Relaxed structures from a DFT study of these cases:
- HfCl4 adsorbed on a full inhibitor layer of acetylacetone (enol) (bound by Hacac → C5H7O2* + ½ H2; 2.7 per nm²), less one molecule per cell, on bare Cu(111)
- the reaction HfCl4 → HfCl3* + Cl* at a full inhibitor layer of acetylacetone (enol) (bound by Hacac → C5H7O2* + ½ H2; 2.7 per nm²), less one molecule per cell, on bare Cu(111)
- the reaction HfCl4 → HfCl3* + Cl* at a full inhibitor layer of acetylacetone (enol) (bound by Hacac → C5H7O2* + ½ H2; 2.7 per nm²) on bare Cu(111)
- HfCl4 adsorbed on a full inhibitor layer of acetylacetone (enol) (bound by Hacac → C5H7O2* + ½ H2; 2.7 per nm²) on bare Cu(111)

They can include metastable forms and reference structures, such as a clean host or a free molecule. Learned potentials proposed many of the starting structures, and made any amorphous part.

A slab (C20Cl4Cu108H28HfO8), relaxed in r2SCAN+rVV10 with the first 54 atoms held:
169
Lattice="13.0813 0 0 -6.5407 11.3288 0 0 0 27.5" pbc="T T F"
Cu 2.907 0 6
Cu 7.267 0 6
Cu 11.628 0 6
Cu 0.727 1.259 6
Cu 5.087 1.259 6
Cu 9.448 1.259 6
Cu -1.454 2.518 6
Cu 2.907 2.518 6
Cu 7.267 2.518 6
Cu 0.727 3.776 6
Cu 5.087 3.776 6
Cu 9.448 3.776 6
Cu -1.454 5.035 6
Cu 2.907 5.035 6
Cu 7.267 5.035 6
Cu -3.634 6.294 6
Cu 0.727 6.294 6
Cu 5.087 6.294 6
Cu -1.454 7.553 6
Cu 2.907 7.553 6
Cu 7.267 7.553 6
Cu -3.634 8.811 6
Cu 0.727 8.811 6
Cu 5.087 8.811 6
Cu -5.814 10.07 6
Cu -1.453 10.07 6
Cu 2.907 10.07 6
Cu 1.454 0 8.055
Cu 5.814 0 8.055
Cu 10.174 0 8.055
Cu -0.727 1.259 8.055
Cu 3.634 1.259 8.055
Cu 7.994 1.259 8.055
Cu 1.454 2.518 8.055
Cu 5.814 2.518 8.055
Cu 10.174 2.518 8.055
Cu -0.727 3.776 8.055
Cu 3.634 3.776 8.055
Cu 7.994 3.776 8.055
Cu -2.907 5.035 8.055
Cu 1.454 5.035 8.055
Cu 5.814 5.035 8.055
Cu -0.727 6.294 8.055
Cu 3.634 6.294 8.055
Cu 7.994 6.294 8.055
Cu -2.907 7.553 8.055
Cu 1.454 7.553 8.055
Cu 5.814 7.553 8.055
Cu -5.087 8.811 8.055
Cu -0.727 8.811 8.055
Cu 3.634 8.811 8.055
Cu -2.907 10.07 8.055
Cu 1.454 10.07 8.055
Cu 5.814 10.07 8.055
Cu 8.724 0.005 10.095
Cu 2.165 1.245 10.109
Cu 6.522 1.244 10.088
Cu 10.894 1.256 10.107
Cu -0.008 2.498 10.138
Cu 4.347 2.503 10.099
Cu 8.719 2.502 10.096
Cu 2.163 3.757 10.123
Cu 6.532 3.769 10.086
Cu 10.901 3.756 10.096
Cu 0.003 5.036 10.135
Cu 4.358 5.024 10.079
Cu 8.717 5.011 10.088
Cu -2.19 6.284 10.106
Cu 2.158 6.281 10.106
Cu 6.534 6.282 10.095
Cu -0.006 7.534 10.127
Cu 4.36 7.529 10.106
Cu 8.705 7.541 10.085
Cu -2.192 8.795 10.109
Cu 2.159 8.803 10.089
Cu 6.524 8.792 10.121
Cu -0.015 10.049 10.083
Cu 4.363 10.031 10.09
Cu -4.366 10.061 10.11
Cu -6.533 11.315 10.109
Cu -2.186 11.315 10.12
Cu 7.254 0.012 12.101
Cu 7.241 2.515 12.106
Cu 11.626 2.476 12.134
Cu 2.902 2.559 12.126
Cu 5.116 3.754 12.113
Cu 9.397 3.788 12.122
Cu -1.494 5.038 12.11
Cu 2.918 5.038 12.092
Cu 7.27 5.02 12.146
Cu 5.116 6.268 12.137
Cu 9.43 6.251 12.129
Cu -1.508 7.474 12.136
Cu 7.245 7.465 12.15
Cu 2.897 7.559 12.076
Cu -3.647 8.77 12.119
Cu 0.779 8.836 12.122
Cu 7.239 10.033 12.126
Cu -1.466 10.075 12.131
Cu 2.884 10.068 12.102
Cu -3.636 11.277 12.127
Cu 5.058 11.272 12.067
Cu 0.734 1.218 12.168
Cu 9.39 1.19 12.164
Cu 5.129 1.257 12.16
Cu 0.765 3.786 12.172
Cu 0.737 6.31 12.245
Cu 5.04 8.787 12.208
O -0.685 8.762 13.618
O 3.386 1.278 13.701
O 10.119 2.335 13.708
O -0.571 3.653 13.784
O 0.501 0.713 14.081
Cl -5.059 8.843 14.146
O 1.191 6.595 14.233
Cl 4.445 5.267 14.286
Cl 4.783 8.486 14.545
H -1.897 5.861 14.774
O 8.58 6.161 14.893
Hf 6.554 6.595 14.868
C -0.539 8.971 14.895
H -1.158 10.975 14.897
C 3.296 1.338 14.995
C 10.312 2.158 14.968
C -0.602 3.36 15.03
H 5.374 1.845 15.139
C 0.931 0.513 15.249
H -2.45 9.836 15.227
H 9.429 0.262 15.282
H 1.478 3.739 15.254
C 1.2 7.207 15.33
H 8.308 1.606 15.397
C -1.398 10.055 15.442
C 11.409 2.693 15.639
C 2.219 0.867 15.722
C 9.319 1.285 15.664
C 4.45 1.974 15.708
C 0.356 8.292 15.692
H 4.281 3.053 15.779
C 9.333 5.636 15.791
C -2.331 6.07 15.761
H 5.532 11.144 15.813
C 0.567 3.789 15.854
H -2.305 7.157 15.879
O 6.615 4.837 15.99
H 0.426 4.837 16.129
H 2.585 5.789 16.169
C 6.53 11.216 16.237
C 2.177 6.769 16.394
H 3.007 7.481 16.42
H -1.736 5.603 16.542
H -1.264 10.212 16.511
H 6.876 10.207 16.478
H 9.446 1.28 16.746
H 4.56 1.58 16.718
H 11.491 2.488 16.698
C 8.846 4.737 16.738
H 0.425 8.623 16.72
H 2.351 0.823 16.797
H 0.678 3.2 16.763
C 7.512 4.353 16.774
Cl 6.713 7.599 17.057
H -0.035 0.453 17.172
H 6.708 2.44 17.216
H 9.537 4.304 17.446
H 1.71 6.773 17.381
C 7.032 3.334 17.753
H 6.16 3.726 18.28
H 7.805 3.059 18.468

A slab (C20Cl4Cu108H28HfO8), relaxed in r2SCAN+rVV10 with the first 54 atoms held:
169
Lattice="13.0813 0 0 -6.5407 11.3288 0 0 0 27.5" pbc="T T F"
Cu 2.907 0 6
Cu 7.267 0 6
Cu 11.628 0 6
Cu 0.727 1.259 6
Cu 5.087 1.259 6
Cu 9.448 1.259 6
Cu -1.454 2.518 6
Cu 2.907 2.518 6
Cu 7.267 2.518 6
Cu 0.727 3.776 6
Cu 5.087 3.776 6
Cu 9.448 3.776 6
Cu -1.454 5.035 6
Cu 2.907 5.035 6
Cu 7.267 5.035 6
Cu -3.634 6.294 6
Cu 0.727 6.294 6
Cu 5.087 6.294 6
Cu -1.454 7.553 6
Cu 2.907 7.553 6
Cu 7.267 7.553 6
Cu -3.634 8.811 6
Cu 0.727 8.811 6
Cu 5.087 8.811 6
Cu -5.814 10.07 6
Cu -1.453 10.07 6
Cu 2.907 10.07 6
Cu 1.454 0 8.055
Cu 5.814 0 8.055
Cu 10.174 0 8.055
Cu -0.727 1.259 8.055
Cu 3.634 1.259 8.055
Cu 7.994 1.259 8.055
Cu 1.454 2.518 8.055
Cu 5.814 2.518 8.055
Cu 10.174 2.518 8.055
Cu -0.727 3.776 8.055
Cu 3.634 3.776 8.055
Cu 7.994 3.776 8.055
Cu -2.907 5.035 8.055
Cu 1.454 5.035 8.055
Cu 5.814 5.035 8.055
Cu -0.727 6.294 8.055
Cu 3.634 6.294 8.055
Cu 7.994 6.294 8.055
Cu -2.907 7.553 8.055
Cu 1.454 7.553 8.055
Cu 5.814 7.553 8.055
Cu -5.087 8.811 8.055
Cu -0.727 8.811 8.055
Cu 3.634 8.811 8.055
Cu -2.907 10.07 8.055
Cu 1.454 10.07 8.055
Cu 5.814 10.07 8.055
Cu 0.002 -0.001 10.104
Cu 10.902 1.236 10.071
Cu 2.175 1.265 10.111
Cu 6.552 1.257 10.124
Cu -0.002 2.509 10.091
Cu 4.342 2.518 10.101
Cu 8.701 2.504 10.102
Cu 6.531 3.748 10.148
Cu 2.171 3.755 10.105
Cu 10.889 3.762 10.076
Cu 0.006 5.033 10.129
Cu 4.367 5.026 10.107
Cu 8.702 5.015 10.084
Cu -2.18 6.291 10.086
Cu 2.154 6.29 10.104
Cu -0.006 7.542 10.122
Cu 4.362 7.533 10.099
Cu 8.698 7.535 10.09
Cu -2.177 8.793 10.09
Cu 2.162 8.798 10.095
Cu 6.537 8.783 10.115
Cu -4.374 10.054 10.068
Cu -0.005 10.068 10.133
Cu 4.364 10.054 10.077
Cu -2.184 11.297 10.086
Cu 2.159 11.315 10.095
Cu 6.536 6.278 10.157
Cu 5.058 1.204 12.049
Cu 9.499 1.219 12.072
Cu 11.595 2.496 12.095
Cu 0.668 3.788 12.135
Cu 9.471 3.756 12.101
Cu -1.492 5.001 12.108
Cu 2.883 5.052 12.054
Cu 9.444 6.27 12.081
Cu -1.521 7.48 12.128
Cu 2.916 7.56 12.102
Cu -3.672 8.803 12.076
Cu 0.799 8.807 12.147
Cu 5.084 8.821 12.121
Cu -1.508 10.08 12.149
Cu 2.924 10.052 12.096
Cu 7.265 10.064 12.112
Cu -3.656 11.281 12.094
Cu 5.08 11.312 12.127
Cu 0.682 1.2 12.156
Cu 2.911 2.469 12.165
Cu 7.271 2.464 12.219
Cu 5.112 3.771 12.159
Cu 7.275 5.046 12.163
Cu 0.707 6.286 12.222
Cu 5.066 6.297 12.19
Cu 7.265 7.549 12.222
Cu 0.751 11.308 12.196
O -0.754 8.783 13.602
O 1.363 2.553 13.702
O 4.019 3.243 13.819
O 7.923 3.617 13.871
O 7.221 0.88 14.044
O 0.776 6.351 14.208
Cl 7.659 7.58 14.615
H 10.246 4.706 14.723
Cl 4.348 6.462 14.66
C 8.655 3.315 14.885
C -0.939 8.744 14.895
Cl 5.213 10.025 14.872
H 2.073 10.144 14.857
C 8.094 0.873 14.979
C 1.476 2.447 14.983
H -2.828 9.7 15.028
C 3.909 2.977 15.061
H -1.453 10.797 15.075
H -0.16 1.156 15.383
C 8.759 2.029 15.428
H 5.915 2.444 15.44
H -0.545 2.867 15.447
C 0.46 6.7 15.369
C -1.815 9.826 15.433
C 9.477 4.429 15.459
H 8.859 5.32 15.594
C 1.841 10.885 15.631
C 0.216 2.128 15.718
C 2.688 2.599 15.652
C -0.382 7.793 15.722
H 5.524 4.114 15.821
C 5.15 3.088 15.882
H 1.473 4.979 16.136
Hf 5.645 7.974 16.081
H 0.94 10.529 16.139
H 9.453 1.901 16.248
H 2.663 10.924 16.342
H 9.965 4.154 16.394
C 1.04 5.905 16.508
H -1.856 9.82 16.521
H 2.686 2.445 16.723
H 0.352 2.113 16.798
H -0.583 7.907 16.78
H 4.986 2.82 16.925
H 1.833 6.491 16.983
O 6.355 6.299 17.132
H 0.285 5.696 17.27
O 7.036 8.882 17.327
H 7.537 4.012 17.502
Cl 3.885 8.297 17.664
H -3.889 10.192 17.821
C 7.352 6.091 17.904
C 8.003 8.456 18.05
C 8.214 7.106 18.331
C 7.535 4.683 18.364
C -4.189 9.511 18.62
H 8.448 4.55 18.94
H 6.676 4.403 18.98
H 9.047 6.838 18.966
H -3.312 9.096 19.11
H -4.76 10.101 19.342

A slab (C20Cu108H28O8), relaxed in r2SCAN+rVV10 with the first 54 atoms held:
164
Lattice="13.0813 0 0 -6.5407 11.3288 0 0 0 25" pbc="T T F"
Cu 2.907 0 6
Cu 7.267 0 6
Cu 11.628 0 6
Cu 0.727 1.259 6
Cu 5.087 1.259 6
Cu 9.448 1.259 6
Cu -1.454 2.518 6
Cu 2.907 2.518 6
Cu 7.267 2.518 6
Cu 0.727 3.776 6
Cu 5.087 3.776 6
Cu 9.448 3.776 6
Cu -1.454 5.035 6
Cu 2.907 5.035 6
Cu 7.267 5.035 6
Cu -3.634 6.294 6
Cu 0.727 6.294 6
Cu 5.087 6.294 6
Cu -1.454 7.553 6
Cu 2.907 7.553 6
Cu 7.267 7.553 6
Cu -3.634 8.811 6
Cu 0.727 8.811 6
Cu 5.087 8.811 6
Cu -5.814 10.07 6
Cu -1.453 10.07 6
Cu 2.907 10.07 6
Cu 1.454 0 8.056
Cu 5.814 0 8.056
Cu 10.174 0 8.056
Cu -0.727 1.259 8.056
Cu 3.634 1.259 8.056
Cu 7.994 1.259 8.056
Cu 1.454 2.518 8.056
Cu 5.814 2.518 8.056
Cu 10.174 2.518 8.056
Cu -0.727 3.776 8.056
Cu 3.634 3.776 8.056
Cu 7.994 3.776 8.056
Cu -2.907 5.035 8.056
Cu 1.454 5.035 8.056
Cu 5.814 5.035 8.056
Cu -0.727 6.294 8.056
Cu 3.634 6.294 8.056
Cu 7.994 6.294 8.056
Cu -2.907 7.553 8.056
Cu 1.454 7.553 8.056
Cu 5.814 7.553 8.056
Cu -5.087 8.811 8.056
Cu -0.727 8.811 8.056
Cu 3.634 8.811 8.056
Cu -2.907 10.07 8.056
Cu 1.454 10.07 8.056
Cu 5.814 10.07 8.056
Cu 2.173 1.253 10.059
Cu 6.54 1.252 10.106
Cu 10.89 1.255 10.124
Cu -0.022 2.51 10.113
Cu 4.355 2.5 10.071
Cu 8.713 2.5 10.135
Cu 2.162 3.768 10.129
Cu 6.537 3.756 10.092
Cu 10.897 3.755 10.125
Cu 4.337 5.021 10.1
Cu 8.71 5.013 10.088
Cu -2.187 6.277 10.068
Cu 2.176 6.272 10.123
Cu 6.552 6.285 10.116
Cu 0.016 7.527 10.107
Cu 4.357 7.538 10.067
Cu 8.713 7.549 10.131
Cu -2.203 8.815 10.121
Cu 2.152 8.798 10.091
Cu 6.537 8.784 10.1
Cu -4.365 10.043 10.1
Cu -0.03 10.037 10.133
Cu 4.345 10.049 10.07
Cu -2.18 11.305 10.098
Cu 2.179 11.327 10.108
Cu 6.527 11.316 10.058
Cu 0.012 5.03 10.157
Cu -1.459 7.551 12.035
Cu 2.873 0.014 12.076
Cu 0.743 1.187 12.073
Cu 5.058 1.249 12.118
Cu 2.912 2.468 12.108
Cu 5.047 3.743 12.094
Cu 9.442 3.738 12.108
Cu 7.2 5.046 12.116
Cu -1.407 5.066 12.114
Cu 5.078 6.285 12.107
Cu 9.43 6.296 12.073
Cu 2.962 7.569 12.071
Cu 5.078 8.789 12.129
Cu 2.911 10.031 12.115
Cu 7.238 10.069 12.089
Cu 5.104 11.244 12.076
Cu 0.709 11.299 12.132
Cu 9.417 1.16 12.199
Cu 7.192 2.432 12.176
Cu 11.633 2.443 12.183
Cu 0.745 3.71 12.184
Cu 2.942 4.994 12.197
Cu 0.765 6.3 12.232
Cu 7.217 7.539 12.217
Cu -3.648 8.817 12.203
Cu 0.739 8.826 12.171
Cu -1.463 10.102 12.228
O -2.848 5.106 13.639
O 7.911 3.706 13.672
O 10.338 1.829 13.916
O -0.338 3.209 13.906
O 0.399 7.67 13.92
O 8.4 7.972 13.93
O 2.129 5.489 13.99
O -2.399 9.553 14.006
H 3.99 0.854 14.709
H 4.699 5.688 14.795
H 3.456 10.645 14.83
H 2.007 2.558 14.865
C 10.101 5.141 14.919
H 5.974 8.552 14.927
C 10.829 1.259 14.951
C -0.106 2.525 14.963
C 8.039 3.767 14.95
C 2.637 6.096 14.988
C 1.008 7.973 15.007
C 8.09 8.63 14.986
H 0.576 10.043 14.973
C -3.007 10.138 14.965
H -1.98 6.948 15.329
H 7.065 1.947 15.399
H -0.946 5.532 15.365
C 4.128 0.085 15.483
C 12.071 1.601 15.503
H 6.029 3.352 15.475
C 3.909 5.534 15.546
C -4.212 9.666 15.513
C 10.027 0.145 15.551
C 1.225 2.734 15.615
C 9.047 4.501 15.58
C 2.075 7.251 15.551
C 6.78 8.274 15.62
H -1.336 11.304 15.617
H 8.994 0.472 15.69
C 7.03 2.99 15.731
H 3.807 4.453 15.672
C -1.933 5.903 15.657
H 6.727 7.19 15.746
C 0.531 9.216 15.692
H 1.316 3.78 15.918
H -0.521 9.092 15.958
H 3.661 0.423 16.407
H 12.381 1.066 16.391
H 2.541 7.651 16.442
H -4.608 10.195 16.371
H 1.379 2.084 16.474
H 4.208 6.002 16.483
H 3.897 11.116 16.494
H 6.623 8.771 16.577
H 1.112 9.46 16.581
H 9.044 4.533 16.662
H -2.055 5.85 16.738
H 7.184 3.046 16.807

A slab (C20Cl4Cu108H28HfO8), relaxed in r2SCAN+rVV10 with the first 54 atoms held:
169
Lattice="13.0813 0 0 -6.5407 11.3288 0 0 0 27.5" pbc="T T F"
Cu 2.907 0 6
Cu 7.267 0 6
Cu 11.628 0 6
Cu 0.727 1.259 6
Cu 5.087 1.259 6
Cu 9.448 1.259 6
Cu -1.454 2.518 6
Cu 2.907 2.518 6
Cu 7.267 2.518 6
Cu 0.727 3.776 6
Cu 5.087 3.776 6
Cu 9.448 3.776 6
Cu -1.454 5.035 6
Cu 2.907 5.035 6
Cu 7.267 5.035 6
Cu -3.634 6.294 6
Cu 0.727 6.294 6
Cu 5.087 6.294 6
Cu -1.454 7.553 6
Cu 2.907 7.553 6
Cu 7.267 7.553 6
Cu -3.634 8.811 6
Cu 0.727 8.811 6
Cu 5.087 8.811 6
Cu -5.814 10.07 6
Cu -1.453 10.07 6
Cu 2.907 10.07 6
Cu 1.454 0 8.055
Cu 5.814 0 8.055
Cu 10.174 0 8.055
Cu -0.727 1.259 8.055
Cu 3.634 1.259 8.055
Cu 7.994 1.259 8.055
Cu 1.454 2.518 8.055
Cu 5.814 2.518 8.055
Cu 10.174 2.518 8.055
Cu -0.727 3.776 8.055
Cu 3.634 3.776 8.055
Cu 7.994 3.776 8.055
Cu -2.907 5.035 8.055
Cu 1.454 5.035 8.055
Cu 5.814 5.035 8.055
Cu -0.727 6.294 8.055
Cu 3.634 6.294 8.055
Cu 7.994 6.294 8.055
Cu -2.907 7.553 8.055
Cu 1.454 7.553 8.055
Cu 5.814 7.553 8.055
Cu -5.087 8.811 8.055
Cu -0.727 8.811 8.055
Cu 3.634 8.811 8.055
Cu -2.907 10.07 8.055
Cu 1.454 10.07 8.055
Cu 5.814 10.07 8.055
Cu 6.527 6.264 10.046
Cu 8.733 0.001 10.083
Cu 6.528 1.247 10.087
Cu 2.177 1.261 10.136
Cu 10.899 1.253 10.104
Cu -0.006 2.494 10.133
Cu 4.346 2.509 10.115
Cu 8.727 2.507 10.09
Cu 2.163 3.758 10.11
Cu 6.517 3.771 10.105
Cu 10.896 3.76 10.11
Cu -0.011 5.031 10.107
Cu 4.358 5.028 10.088
Cu 8.716 5.017 10.102
Cu -2.186 6.285 10.127
Cu 2.172 6.279 10.101
Cu 4.348 7.545 10.134
Cu 8.711 7.543 10.075
Cu -0.015 7.555 10.112
Cu -2.202 8.8 10.112
Cu 2.159 8.786 10.114
Cu 6.524 8.81 10.101
Cu -0.005 10.044 10.1
Cu 4.363 10.034 10.089
Cu -4.36 10.066 10.101
Cu -6.519 11.323 10.128
Cu -2.181 11.314 10.103
Cu 7.238 7.476 12.048
Cu 5.186 1.237 12.125
Cu 9.398 1.181 12.144
Cu 11.622 2.446 12.132
Cu 7.26 2.521 12.089
Cu 0.726 3.797 12.126
Cu 9.4 3.805 12.143
Cu 7.265 5.029 12.148
Cu -1.514 5.06 12.149
Cu 2.905 5.061 12.087
Cu 0.691 6.285 12.112
Cu 5.136 6.291 12.14
Cu -3.675 8.75 12.134
Cu -1.457 10.045 12.116
Cu 7.254 10.016 12.146
Cu 2.91 10.061 12.085
Cu -3.638 11.273 12.11
Cu 0.745 11.314 12.089
Cu 5.087 11.277 12.073
Cu 0.724 1.208 12.225
Cu 2.883 2.532 12.164
Cu 5.138 3.782 12.162
Cu 9.404 6.279 12.159
Cu -1.506 7.506 12.165
Cu 2.957 7.546 12.154
Cu 0.751 8.841 12.177
Cu 5.1 8.779 12.254
O 3.884 1.012 13.628
O 9.997 2.357 13.696
O -0.711 3.714 13.714
O 1.671 7.33 13.779
O -0.75 8.741 13.786
Cl 3.619 4.087 14.03
O 1.137 1.371 14.208
Cl -4.65 9.627 14.285
Cl 4.816 9.203 14.638
Hf 6.825 7.712 14.67
C 3.997 1.117 14.919
H 6.001 0.396 15.005
H 5.841 2.141 15.042
C 10.215 2.191 14.953
C -0.78 3.533 14.986
O 8.571 6.666 15.103
C 1.579 7.442 15.051
C -0.646 8.582 15.062
H 9.337 0.287 15.225
H 3.524 6.579 15.282
C 1.545 1.065 15.355
C 5.401 1.211 15.424
H 1.276 3.864 15.419
O 5.998 6.009 15.416
H 8.249 1.635 15.52
C 11.285 2.799 15.604
H -2.094 10.057 15.603
C 9.274 1.285 15.675
H 0.229 5.257 15.652
H -2.192 5.807 15.671
C 0.457 7.996 15.684
H -2.659 8.417 15.688
C 2.911 1.109 15.763
C 0.297 4.173 15.795
H 12.657 0.476 15.947
C 2.7 6.922 15.899
C -1.793 9.052 15.893
C 8.793 5.776 15.998
H 4.665 3.957 16.341
C 6.434 5.142 16.269
C 0.551 0.638 16.398
H 5.458 1.198 16.512
C 7.788 4.968 16.539
C -2.891 5.722 16.506
H 2.341 6.082 16.501
H 3.054 7.693 16.586
H 9.49 1.215 16.74
H 11.368 2.646 16.672
H 3.106 1.037 16.826
H 0.459 7.984 16.767
H 0.214 3.949 16.858
H -5.657 11.045 16.877
C 5.395 4.392 17.026
Cl 6.985 8.394 17.036
H -1.572 9.024 16.96
H -2.687 4.826 17.084
H -2.745 6.6 17.144
H 0.471 1.403 17.176
H 8.07 4.232 17.279
H 4.855 5.113 17.649
H 5.827 3.624 17.662

A slab (C20Cl4Cu108H28HfO8), relaxed in r2SCAN+rVV10 with the first 54 atoms held:
169
Lattice="13.0813 0 0 -6.5407 11.3288 0 0 0 27.5" pbc="T T F"
Cu 2.907 0 6
Cu 7.267 0 6
Cu 11.628 0 6
Cu 0.727 1.259 6
Cu 5.087 1.259 6
Cu 9.448 1.259 6
Cu -1.454 2.518 6
Cu 2.907 2.518 6
Cu 7.267 2.518 6
Cu 0.727 3.776 6
Cu 5.087 3.776 6
Cu 9.448 3.776 6
Cu -1.454 5.035 6
Cu 2.907 5.035 6
Cu 7.267 5.035 6
Cu -3.634 6.294 6
Cu 0.727 6.294 6
Cu 5.087 6.294 6
Cu -1.454 7.553 6
Cu 2.907 7.553 6
Cu 7.267 7.553 6
Cu -3.634 8.811 6
Cu 0.727 8.811 6
Cu 5.087 8.811 6
Cu -5.814 10.07 6
Cu -1.453 10.07 6
Cu 2.907 10.07 6
Cu 1.454 0 8.055
Cu 5.814 0 8.055
Cu 10.174 0 8.055
Cu -0.727 1.259 8.055
Cu 3.634 1.259 8.055
Cu 7.994 1.259 8.055
Cu 1.454 2.518 8.055
Cu 5.814 2.518 8.055
Cu 10.174 2.518 8.055
Cu -0.727 3.776 8.055
Cu 3.634 3.776 8.055
Cu 7.994 3.776 8.055
Cu -2.907 5.035 8.055
Cu 1.454 5.035 8.055
Cu 5.814 5.035 8.055
Cu -0.727 6.294 8.055
Cu 3.634 6.294 8.055
Cu 7.994 6.294 8.055
Cu -2.907 7.553 8.055
Cu 1.454 7.553 8.055
Cu 5.814 7.553 8.055
Cu -5.087 8.811 8.055
Cu -0.727 8.811 8.055
Cu 3.634 8.811 8.055
Cu -2.907 10.07 8.055
Cu 1.454 10.07 8.055
Cu 5.814 10.07 8.055
Cu 6.525 6.263 10.048
Cu 2.182 1.242 10.13
Cu 6.526 1.246 10.078
Cu 10.898 1.255 10.118
Cu -0.013 2.5 10.104
Cu 4.364 2.508 10.093
Cu 8.73 2.495 10.087
Cu -2.166 3.766 10.133
Cu 2.167 3.763 10.091
Cu 6.529 3.769 10.113
Cu 4.358 5.024 10.097
Cu 8.705 5.023 10.071
Cu -2.19 6.274 10.09
Cu 0.003 7.521 10.091
Cu -4.36 7.554 10.074
Cu -2.205 8.814 10.112
Cu 2.178 8.779 10.083
Cu 6.522 8.796 10.071
Cu 4.364 10.045 10.109
Cu -0.025 10.065 10.074
Cu -2.215 11.322 10.132
Cu 2.19 11.325 10.084
Cu 6.529 11.313 10.098
Cu -0.004 5.033 10.151
Cu 2.167 6.274 10.158
Cu 4.342 7.544 10.153
Cu -4.355 10.063 10.16
Cu 7.241 7.49 12.031
Cu 0.704 1.193 12.106
Cu 5.161 1.278 12.099
Cu 2.911 2.471 12.091
Cu 7.296 2.511 12.109
Cu 0.758 3.76 12.108
Cu 9.408 3.774 12.096
Cu 2.945 5.017 12.12
Cu 5.129 6.291 12.146
Cu 9.405 6.263 12.093
Cu -1.475 7.559 12.06
Cu 0.709 8.829 12.06
Cu -1.436 10.01 12.14
Cu 2.881 10.038 12.08
Cu 7.234 10.004 12.104
Cu 0.757 11.307 12.084
Cu 5.071 11.278 12.113
Cu 9.392 1.233 12.178
Cu 11.589 2.518 12.176
Cu 5.17 3.773 12.168
Cu -1.546 5.043 12.189
Cu 7.278 5.036 12.152
Cu 0.71 6.286 12.223
Cu 2.925 7.557 12.219
Cu -3.672 8.743 12.216
Cu 5.09 8.78 12.24
Cu -3.679 11.3 12.295
O 4.666 0.049 13.643
O 10.761 1.262 13.807
O -0.024 2.815 13.75
O -0.608 5.745 13.901
O 1.871 6.965 13.916
Cl 3.658 3.606 13.983
O 1.961 0.332 14.176
Cl -3.744 8.473 14.572
Cl 5.676 9.58 14.554
H 8.397 3.022 14.72
Hf 7.023 7.473 14.692
H 2.373 9.429 14.779
C 4.803 0.155 14.933
H 6.787 0.877 14.934
C 1.403 7.571 14.948
C -0.203 2.882 15.016
O 7.756 5.584 15.005
C -0.766 6.346 15.016
C 10.861 1.424 15.074
H 0.107 10.465 15.126
H -2.814 5.784 15.162
H 1.146 4.504 15.277
O 5.278 6.528 15.265
C 6.207 0.091 15.431
C 2.365 0.284 15.369
H 8.977 0.494 15.431
C 0.159 7.278 15.517
C 2.276 8.633 15.531
C -1.267 2.252 15.671
C 8.242 3.407 15.741
C 7.314 4.56 15.656
H 3.285 8.244 15.684
C 3.728 0.29 15.775
C 0.829 3.61 15.812
C -1.966 5.968 15.823
C 9.933 0.628 15.936
H 1.712 2.97 15.899
C 5.083 5.508 16.024
H 2.973 5.708 16.011
H 0.36 0.419 16.11
H 9.221 3.729 16.1
H 3.833 10.965 16.076
C 6.045 4.516 16.219
H -1.742 5.025 16.335
H 7.849 2.612 16.37
H -0.104 7.791 16.433
C 1.352 0.16 16.466
H 6.279 0.2 16.513
H 1.881 9.053 16.455
H -2.232 6.718 16.567
C 3.766 5.454 16.714
H 3.924 0.308 16.839
H -1.294 2.333 16.751
H 5.764 3.639 16.783
H 0.479 3.864 16.813
H -5.205 10.443 16.793
H 9.791 1.078 16.918
Cl 7.301 7.881 17.084
H 3.575 4.479 17.158
H 1.623 0.767 17.332
H 3.769 6.214 17.503
